Relaxed structures from a DFT study of Sn on Ge's site at the Lomer edge dislocation in Ge (Fd-3m)

They can include metastable forms and reference structures, such as a clean host or a free molecule. Learned potentials proposed many of the starting structures, and made any amorphous part.

The defect in the dipole's cell (Ge559Sn), relaxed in r2SCAN:
560
Lattice="19.962 -20.1924 -2.0262 19.9653 20.1924 1.9898 0 0 16.0607" pbc="T T T"
Ge 20.047 -18.037 -0.018
Ge 18.168 -16.552 -0.018
Ge 22.151 -16.593 -0.021
Ge 20.486 -12.275 -0.019
Ge 24.499 -12.274 -0.024
Ge 16.585 -12.212 -0.014
Ge 12.659 -12.084 -0.012
Ge 26.568 -10.851 -0.026
Ge 10.645 -10.762 -0.01
Ge 14.662 -10.762 -0.014
Ge 18.557 -10.795 -0.016
Ge 22.495 -10.826 -0.023
Ge 8.648 -6.772 -0.008
Ge 12.642 -6.771 -0.012
Ge 16.517 -6.609 -0.014
Ge 20.389 -6.495 -0.021
Ge 24.413 -6.473 -0.036
Ge 28.56 -6.31 -0.024
Ge 32.676 -6.326 -0.041
Ge 10.644 -5.474 -0.01
Ge 6.784 -5.264 -0.008
Ge 14.506 -5.265 -0.012
Ge 18.352 -5.057 -0.017
Ge 22.329 -5.038 -0.022
Ge 26.379 -4.982 -0.037
Ge 34.827 -4.961 -0.034
Ge 30.636 -4.797 -0.042
Ge 9.399 -1.311 -0.009
Ge 11.891 -1.311 -0.01
Ge 5.638 -0.822 -0.004
Ge 15.65 -0.821 -0.016
Ge 1.607 -0.747 -0.003
Ge 19.681 -0.746 -0.018
Ge 23.72 -0.694 -0.024
Ge 37.495 -0.692 -0.037
Ge 33.391 -0.552 -0.037
Ge 19.685 -19.445 1.99
Ge 22.333 -15.159 1.987
Ge 18.353 -15.134 1.99
Ge 20.391 -13.702 1.988
Ge 24.423 -13.741 1.984
Ge 16.516 -13.583 1.993
Ge 10.646 -9.426 1.997
Ge 14.662 -9.423 1.994
Ge 18.557 -9.4 1.991
Ge 22.495 -9.375 1.985
Ge 26.568 -9.347 1.982
Ge 30.611 -9.339 1.979
Ge 8.632 -8.102 1.999
Ge 12.657 -8.101 1.995
Ge 16.586 -7.979 1.993
Ge 20.486 -7.922 1.989
Ge 24.496 -7.926 1.984
Ge 28.583 -7.833 1.981
Ge 10.644 -4.173 1.998
Ge 6.872 -3.904 1.999
Ge 14.418 -3.904 1.996
Ge 18.163 -3.641 1.99
Ge 22.134 -3.603 1.986
Ge 26.182 -3.564 1.982
Ge 34.983 -3.501 1.976
Ge 30.747 -3.302 1.979
Ge 8.873 -2.598 1.998
Ge 12.416 -2.6 1.997
Ge 5.195 -2.219 2.003
Ge 16.092 -2.218 1.992
Ge 20.036 -2.155 1.99
Ge 24.044 -2.117 1.986
Ge 37.165 -2.112 1.972
Sn 28.297 -1.988 1.986
Ge 33.03 -1.975 1.976
Ge 8.275 1.97 2.001
Ge 13.015 1.971 1.994
Ge 4.106 2.111 2.005
Ge 17.185 2.113 1.99
Ge 21.205 2.157 1.987
Ge 25.154 2.228 1.984
Ge 36.06 2.22 1.974
Ge 28.833 2.604 1.979
Ge 32.378 2.599 1.979
Ge 10.644 3.238 1.998
Ge 6.303 3.494 2.001
Ge 14.986 3.495 1.994
Ge 19.1 3.602 1.99
Ge 23.08 3.646 1.987
Ge 26.833 3.912 1.981
Ge 34.381 3.904 1.977
Ge 30.608 4.177 1.979
Ge 8.621 7.825 1.999
Ge 12.673 7.825 1.996
Ge 16.756 7.919 1.993
Ge 20.767 7.922 1.988
Ge 24.668 7.984 1.983
Ge 28.598 8.106 1.981
Ge 10.647 9.332 1.997
Ge 14.687 9.341 1.994
Ge 18.756 9.37 1.991
Ge 22.695 9.402 1.985
Ge 26.594 9.428 1.983
Ge 24.739 13.584 1.983
Ge 16.836 13.737 1.992
Ge 20.865 13.701 1.988
Ge 22.903 15.135 1.987
Ge 18.925 15.159 1.99
Ge 20.047 -18.037 3.997
Ge 18.17 -16.551 3.997
Ge 22.152 -16.593 3.994
Ge 20.486 -12.275 3.996
Ge 24.499 -12.274 3.992
Ge 16.585 -12.212 4.001
Ge 12.659 -12.084 4.002
Ge 26.568 -10.851 3.99
Ge 10.645 -10.761 4.005
Ge 14.662 -10.762 4.001
Ge 18.558 -10.795 3.999
Ge 22.495 -10.826 3.994
Ge 8.648 -6.772 4.007
Ge 12.642 -6.771 4.003
Ge 16.517 -6.608 4.001
Ge 20.389 -6.495 3.996
Ge 24.412 -6.475 4.004
Ge 28.559 -6.309 3.984
Ge 32.677 -6.326 3.997
Ge 10.644 -5.474 4.005
Ge 6.785 -5.264 4.007
Ge 14.506 -5.265 4.003
Ge 18.352 -5.057 3.998
Ge 22.329 -5.038 3.996
Ge 26.378 -4.983 4.001
Ge 34.827 -4.961 3.986
Ge 30.637 -4.797 3.999
Ge 9.399 -1.311 4.006
Ge 11.891 -1.311 4.005
Ge 5.638 -0.822 4.011
Ge 15.651 -0.821 4
Ge 1.607 -0.747 4.013
Ge 19.681 -0.746 3.998
Ge 23.719 -0.695 3.997
Ge 37.495 -0.692 3.98
Ge 33.391 -0.552 3.988
Ge 7.865 0.555 4.009
Ge 13.423 0.556 4.002
Ge 3.762 0.694 4.013
Ge 17.526 0.696 3.998
Ge 21.565 0.749 3.995
Ge 25.577 0.844 4.009
Ge 35.618 0.824 3.982
Ge 29.359 1.346 4.009
Ge 31.851 1.314 3.989
Ge 10.646 4.774 4.006
Ge 6.435 4.957 4.009
Ge 14.856 4.957 4.002
Ge 18.921 5.036 3.997
Ge 22.899 5.063 3.994
Ge 26.747 5.272 3.99
Ge 34.47 5.266 3.985
Ge 30.612 5.48 3.986
Ge 8.593 6.306 4.007
Ge 12.697 6.306 4.004
Ge 16.829 6.452 4.001
Ge 20.86 6.496 3.996
Ge 24.735 6.614 3.991
Ge 28.613 6.777 3.989
Ge 32.608 6.778 3.984
Ge 14.689 10.844 4.003
Ge 18.758 10.822 3.999
Ge 22.697 10.796 3.993
Ge 26.594 10.768 3.99
Ge 24.67 12.214 3.991
Ge 16.756 12.271 4.001
Ge 20.767 12.274 3.996
Ge 12.676 12.36 4.004
Ge 19.114 16.592 3.998
Ge 23.089 16.552 3.995
Ge 21.214 18.037 3.995
Ge 27.799 -0.486 4.086
Ge 19.684 -19.445 6.005
Ge 22.333 -15.159 6.002
Ge 18.353 -15.134 6.006
Ge 20.392 -13.702 6.003
Ge 24.423 -13.741 5.999
Ge 16.517 -13.582 6.009
Ge 10.646 -9.425 6.012
Ge 14.663 -9.422 6.008
Ge 18.557 -9.401 6.007
Ge 22.492 -9.38 6.005
Ge 26.57 -9.347 5.998
Ge 30.61 -9.338 5.995
Ge 8.633 -8.102 6.014
Ge 12.658 -8.101 6.011
Ge 16.587 -7.978 6.008
Ge 20.485 -7.923 6.005
Ge 24.491 -7.935 6.008
Ge 28.583 -7.827 5.994
Ge 10.645 -4.173 6.013
Ge 6.871 -3.904 6.015
Ge 14.42 -3.904 6.011
Ge 18.17 -3.64 6.005
Ge 22.151 -3.602 6.002
Ge 26.264 -3.494 5.996
Ge 34.955 -3.495 5.992
Ge 30.613 -3.236 5.994
Ge 8.873 -2.598 6.013
Ge 12.417 -2.6 6.012
Ge 5.194 -2.219 6.018
Ge 16.096 -2.218 6.007
Ge 20.046 -2.154 6.005
Ge 24.065 -2.112 6.004
Ge 37.151 -2.111 5.988
Ge 28.23 -1.96 6.028
Ge 32.983 -1.97 5.993
Ge 8.275 1.97 6.016
Ge 13.015 1.971 6.01
Ge 4.106 2.111 6.021
Ge 17.185 2.113 6.006
Ge 21.205 2.158 6.003
Ge 25.146 2.237 6.012
Ge 36.062 2.221 5.99
Ge 28.843 2.635 6.009
Ge 32.382 2.603 5.996
Ge 10.644 3.238 6.013
Ge 6.303 3.494 6.016
Ge 14.986 3.495 6.01
Ge 19.099 3.602 6.006
Ge 23.076 3.652 6.007
Ge 26.829 3.917 6.001
Ge 34.384 3.907 5.993
Ge 30.622 4.193 6.003
Ge 8.621 7.825 6.015
Ge 12.673 7.825 6.012
Ge 16.756 7.919 6.008
Ge 20.767 7.923 6.003
Ge 24.668 7.985 5.999
Ge 28.599 8.108 5.997
Ge 10.646 9.332 6.013
Ge 14.687 9.341 6.011
Ge 18.756 9.371 6.007
Ge 22.695 9.403 6
Ge 26.593 9.429 5.998
Ge 24.739 13.585 5.999
Ge 16.836 13.737 6.01
Ge 20.864 13.701 6.004
Ge 22.902 15.135 6.002
Ge 18.925 15.159 6.005
Ge 20.047 -18.037 8.012
Ge 18.169 -16.552 8.012
Ge 22.152 -16.593 8.009
Ge 20.485 -12.277 8.013
Ge 24.499 -12.274 8.007
Ge 16.586 -12.211 8.016
Ge 12.664 -12.076 8.018
Ge 26.569 -10.851 8.005
Ge 10.646 -10.759 8.02
Ge 14.667 -10.757 8.017
Ge 18.558 -10.795 8.015
Ge 22.494 -10.829 8.011
Ge 8.648 -6.772 8.022
Ge 12.643 -6.771 8.018
Ge 16.519 -6.608 8.016
Ge 20.392 -6.494 8.011
Ge 24.425 -6.456 8.007
Ge 28.557 -6.308 8.002
Ge 32.662 -6.31 8
Ge 10.645 -5.474 8.021
Ge 6.784 -5.264 8.023
Ge 14.507 -5.265 8.018
Ge 18.354 -5.057 8.013
Ge 22.333 -5.036 8.01
Ge 26.397 -4.958 8.004
Ge 34.819 -4.958 7.999
Ge 30.609 -4.775 8.001
Ge 9.399 -1.311 8.021
Ge 11.891 -1.312 8.02
Ge 5.637 -0.823 8.026
Ge 15.652 -0.821 8.014
Ge 1.606 -0.747 8.028
Ge 19.685 -0.746 8.013
Ge 23.724 -0.693 8.01
Ge 37.493 -0.692 7.995
Ge 33.388 -0.551 7.999
Ge 27.826 -0.549 8.024
Ge 7.865 0.554 8.024
Ge 13.424 0.555 8.017
Ge 3.761 0.693 8.028
Ge 17.528 0.695 8.013
Ge 21.568 0.749 8.01
Ge 25.596 0.828 8.011
Ge 35.618 0.824 7.997
Ge 29.36 1.32 8.003
Ge 31.853 1.315 8.003
Ge 10.646 4.774 8.021
Ge 6.436 4.956 8.024
Ge 14.856 4.957 8.017
Ge 18.921 5.036 8.013
Ge 22.896 5.067 8.012
Ge 26.746 5.277 8.007
Ge 34.471 5.269 8.001
Ge 30.617 5.491 8.009
Ge 8.593 6.306 8.022
Ge 12.697 6.306 8.02
Ge 16.829 6.452 8.016
Ge 20.858 6.498 8.013
Ge 24.734 6.617 8.008
Ge 28.613 6.779 8.005
Ge 32.614 6.785 8.004
Ge 14.692 10.841 8.022
Ge 18.758 10.822 8.015
Ge 22.697 10.797 8.008
Ge 26.594 10.769 8.005
Ge 24.669 12.215 8.006
Ge 16.757 12.27 8.017
Ge 20.767 12.274 8.011
Ge 12.68 12.353 8.026
Ge 19.104 16.593 8.013
Ge 23.086 16.552 8.01
Ge 21.209 18.038 8.01
Ge 19.684 -19.445 10.02
Ge 22.333 -15.16 10.017
Ge 18.352 -15.136 10.021
Ge 20.39 -13.704 10.018
Ge 24.424 -13.741 10.014
Ge 16.517 -13.582 10.024
Ge 10.646 -9.424 10.028
Ge 14.663 -9.421 10.026
Ge 18.558 -9.4 10.022
Ge 22.497 -9.373 10.016
Ge 26.569 -9.345 10.012
Ge 30.609 -9.336 10.009
Ge 8.632 -8.102 10.03
Ge 12.658 -8.101 10.027
Ge 16.588 -7.978 10.025
Ge 20.487 -7.922 10.019
Ge 24.498 -7.923 10.014
Ge 28.582 -7.828 10.011
Ge 10.645 -4.173 10.028
Ge 6.871 -3.904 10.03
Ge 14.421 -3.904 10.026
Ge 18.171 -3.64 10.02
Ge 22.154 -3.601 10.017
Ge 26.268 -3.494 10.013
Ge 34.951 -3.495 10.006
Ge 30.611 -3.239 10.009
Ge 8.873 -2.598 10.028
Ge 12.418 -2.6 10.028
Ge 5.193 -2.219 10.033
Ge 16.097 -2.218 10.022
Ge 20.048 -2.154 10.02
Ge 24.068 -2.111 10.017
Ge 37.149 -2.111 10.002
Ge 28.239 -1.968 10.014
Ge 32.98 -1.969 10.006
Ge 8.275 1.97 10.031
Ge 13.016 1.97 10.024
Ge 4.106 2.111 10.036
Ge 17.186 2.112 10.02
Ge 21.207 2.158 10.017
Ge 25.154 2.227 10.015
Ge 36.061 2.221 10.004
Ge 28.838 2.61 10.01
Ge 32.381 2.602 10.01
Ge 10.644 3.238 10.028
Ge 6.303 3.494 10.031
Ge 14.986 3.494 10.025
Ge 19.101 3.601 10.02
Ge 23.08 3.647 10.017
Ge 26.833 3.912 10.012
Ge 34.383 3.907 10.008
Ge 30.612 4.181 10.01
Ge 8.621 7.825 10.03
Ge 12.673 7.825 10.027
Ge 16.757 7.917 10.025
Ge 20.766 7.925 10.019
Ge 24.667 7.989 10.014
Ge 28.599 8.111 10.012
Ge 10.646 9.333 10.029
Ge 14.688 9.339 10.028
Ge 18.755 9.371 10.022
Ge 22.694 9.405 10.016
Ge 26.593 9.431 10.013
Ge 24.738 13.585 10.014
Ge 16.831 13.739 10.024
Ge 20.862 13.701 10.019
Ge 22.901 15.135 10.017
Ge 18.921 15.159 10.02
Ge 20.047 -18.037 12.027
Ge 18.169 -16.552 12.028
Ge 22.152 -16.593 12.024
Ge 20.485 -12.277 12.025
Ge 24.499 -12.274 12.021
Ge 16.584 -12.212 12.031
Ge 12.659 -12.084 12.034
Ge 26.569 -10.851 12.019
Ge 10.645 -10.761 12.035
Ge 14.662 -10.763 12.032
Ge 18.557 -10.795 12.03
Ge 22.494 -10.829 12.02
Ge 8.648 -6.772 12.038
Ge 12.643 -6.77 12.034
Ge 16.519 -6.608 12.032
Ge 20.392 -6.494 12.026
Ge 24.424 -6.456 12.021
Ge 28.557 -6.308 12.019
Ge 32.662 -6.31 12.016
Ge 10.644 -5.474 12.036
Ge 6.784 -5.264 12.038
Ge 14.507 -5.264 12.034
Ge 18.354 -5.057 12.028
Ge 22.333 -5.036 12.025
Ge 26.397 -4.958 12.021
Ge 34.819 -4.958 12.013
Ge 30.609 -4.776 12.018
Ge 9.399 -1.311 12.036
Ge 11.891 -1.311 12.035
Ge 5.637 -0.823 12.041
Ge 15.652 -0.821 12.03
Ge 1.605 -0.747 12.043
Ge 19.685 -0.746 12.027
Ge 23.724 -0.693 12.024
Ge 37.493 -0.692 12.009
Ge 33.388 -0.551 12.013
Ge 27.826 -0.548 12.004
Ge 7.865 0.554 12.039
Ge 13.424 0.555 12.032
Ge 3.761 0.693 12.043
Ge 17.528 0.695 12.028
Ge 21.568 0.749 12.025
Ge 25.596 0.828 12.019
Ge 35.617 0.824 12.011
Ge 29.36 1.321 12.017
Ge 31.853 1.315 12.017
Ge 10.646 4.773 12.036
Ge 6.436 4.956 12.039
Ge 14.856 4.956 12.032
Ge 18.921 5.035 12.028
Ge 22.896 5.067 12.021
Ge 26.746 5.276 12.016
Ge 34.471 5.268 12.015
Ge 30.617 5.49 12.011
Ge 8.594 6.305 12.037
Ge 12.697 6.305 12.034
Ge 16.83 6.45 12.031
Ge 20.858 6.497 12.025
Ge 24.734 6.617 12.019
Ge 28.613 6.779 12.018
Ge 32.613 6.785 12.012
Ge 14.687 10.846 12.033
Ge 18.757 10.823 12.03
Ge 22.696 10.797 12.024
Ge 26.594 10.769 12.021
Ge 24.669 12.215 12.022
Ge 16.755 12.272 12.031
Ge 20.766 12.274 12.026
Ge 12.673 12.364 12.034
Ge 19.102 16.593 12.028
Ge 23.085 16.552 12.025
Ge 21.207 18.037 12.025
Ge 19.685 -19.445 14.035
Ge 22.333 -15.159 14.032
Ge 18.352 -15.135 14.036
Ge 20.391 -13.702 14.033
Ge 24.423 -13.741 14.029
Ge 16.516 -13.583 14.039
Ge 10.646 -9.426 14.043
Ge 14.662 -9.423 14.04
Ge 18.557 -9.401 14.037
Ge 22.492 -9.379 14.027
Ge 26.57 -9.347 14.027
Ge 30.61 -9.338 14.024
Ge 8.632 -8.102 14.045
Ge 12.657 -8.101 14.041
Ge 16.586 -7.979 14.039
Ge 20.485 -7.923 14.033
Ge 24.492 -7.934 14.021
Ge 28.583 -7.828 14.026
Ge 10.645 -4.173 14.043
Ge 6.871 -3.904 14.045
Ge 14.42 -3.904 14.041
Ge 18.17 -3.64 14.035
Ge 22.151 -3.602 14.032
Ge 26.263 -3.494 14.029
Ge 34.954 -3.495 14.021
Ge 30.613 -3.236 14.024
Ge 8.873 -2.598 14.044
Ge 12.417 -2.6 14.043
Ge 5.193 -2.219 14.049
Ge 16.096 -2.218 14.038
Ge 20.046 -2.154 14.035
Ge 24.065 -2.112 14.031
Ge 37.151 -2.111 14.017
Ge 28.229 -1.96 13.999
Ge 32.982 -1.971 14.019
Ge 8.275 1.97 14.046
Ge 13.015 1.97 14.04
Ge 17.185 2.113 14.035
Ge 21.206 2.158 14.032
Ge 25.145 2.237 14.018
Ge 36.061 2.221 14.019
Ge 28.842 2.635 14.011
Ge 32.381 2.602 14.024
Ge 10.644 3.238 14.043
Ge 6.303 3.494 14.047
Ge 14.986 3.494 14.04
Ge 19.1 3.601 14.036
Ge 23.075 3.652 14.028
Ge 26.829 3.917 14.023
Ge 34.384 3.906 14.022
Ge 30.621 4.193 14.016
Ge 8.621 7.825 14.044
Ge 12.673 7.825 14.041
Ge 16.757 7.917 14.037
Ge 20.767 7.922 14.033
Ge 24.668 7.985 14.029
Ge 28.599 8.107 14.027
Ge 10.646 9.333 14.042
Ge 14.688 9.339 14.038
Ge 18.756 9.37 14.036
Ge 22.695 9.402 14.03
Ge 26.593 9.429 14.028
Ge 24.738 13.585 14.029
Ge 16.831 13.739 14.039
Ge 20.862 13.701 14.035
Ge 22.901 15.135 14.032
Ge 18.921 15.159 14.035
Ge 4.106 2.111 14.05
Ge 27.799 -0.488 15.943
Ge 13.423 0.555 16.047
Ge 17.526 0.695 16.043
Ge 21.565 0.749 16.04
Ge 25.578 0.844 16.021
Ge 35.618 0.824 16.026
Ge 29.358 1.344 16.01
Ge 31.85 1.314 16.03
Ge 14.856 4.957 16.047
Ge 18.921 5.035 16.043
Ge 22.899 5.063 16.039
Ge 26.746 5.272 16.034
Ge 34.469 5.266 16.031
Ge 30.612 5.48 16.033
Ge 12.697 6.306 16.049
Ge 16.829 6.452 16.046
Ge 20.86 6.496 16.042
Ge 24.735 6.614 16.036
Ge 28.613 6.777 16.034
Ge 32.608 6.778 16.031
Ge 14.692 10.841 16.044
Ge 18.759 10.822 16.044
Ge 22.697 10.796 16.038
Ge 26.594 10.768 16.036
Ge 24.67 12.214 16.037
Ge 16.757 12.27 16.045
Ge 20.768 12.273 16.041
Ge 12.68 12.353 16.043
Ge 19.104 16.593 16.044
Ge 23.086 16.552 16.04
Ge 21.208 18.038 16.04
Ge 7.865 0.555 16.054
Ge 3.762 0.693 16.058
Ge 10.646 4.774 16.051
Ge 6.436 4.956 16.054
Ge 8.593 6.306 16.052
